Relaxed crystal structures

Li(C2H3N)(BF4) (P21/c), relaxed in r2SCAN:
{"group": "P2_1/c", "cell": {"a": 7.727, "b": 8.747, "c": 8.24, "beta": 95.97}, "sites": [["Li", "4e", 0.0929, 0.1086, 0.2718], ["B", "4e", 0.1978, 0.0889, 0.6438], ["C", "4e", 0.2864, 0.6116, 0.5503], ["C", "4e", 0.381, 0.7167, 0.4582], ["N", "4e", 0.2117, 0.5277, 0.6249], ["H", "4e", 0.2914, 0.7018, 0.8947], ["H", "4e", 0.4477, 0.6535, 0.3694], ["H", "4e", 0.4775, 0.7225, 0.0398], ["F", "4e", 0.0707, 0.198, 0.6754], ["F", "4e", 0.132, 0.5575, 0.1766], ["F", "4e", 0.2236, 0.0962, 0.4772], ["F", "4e", 0.3512, 0.1156, 0.7393]]}

Cs3(CO3)F (R-3c), relaxed in r2SCAN:
{"group": "R-3c", "cell": {"a": 8.294, "c": 18.185}, "sites": [["Cs", "18e", 0.4212, 0, 0.25], ["C", "6a", 0, 0, 0.25], ["O", "18e", 0.8436, 0, 0.25], ["F", "6b", 0, 0, 0]]}
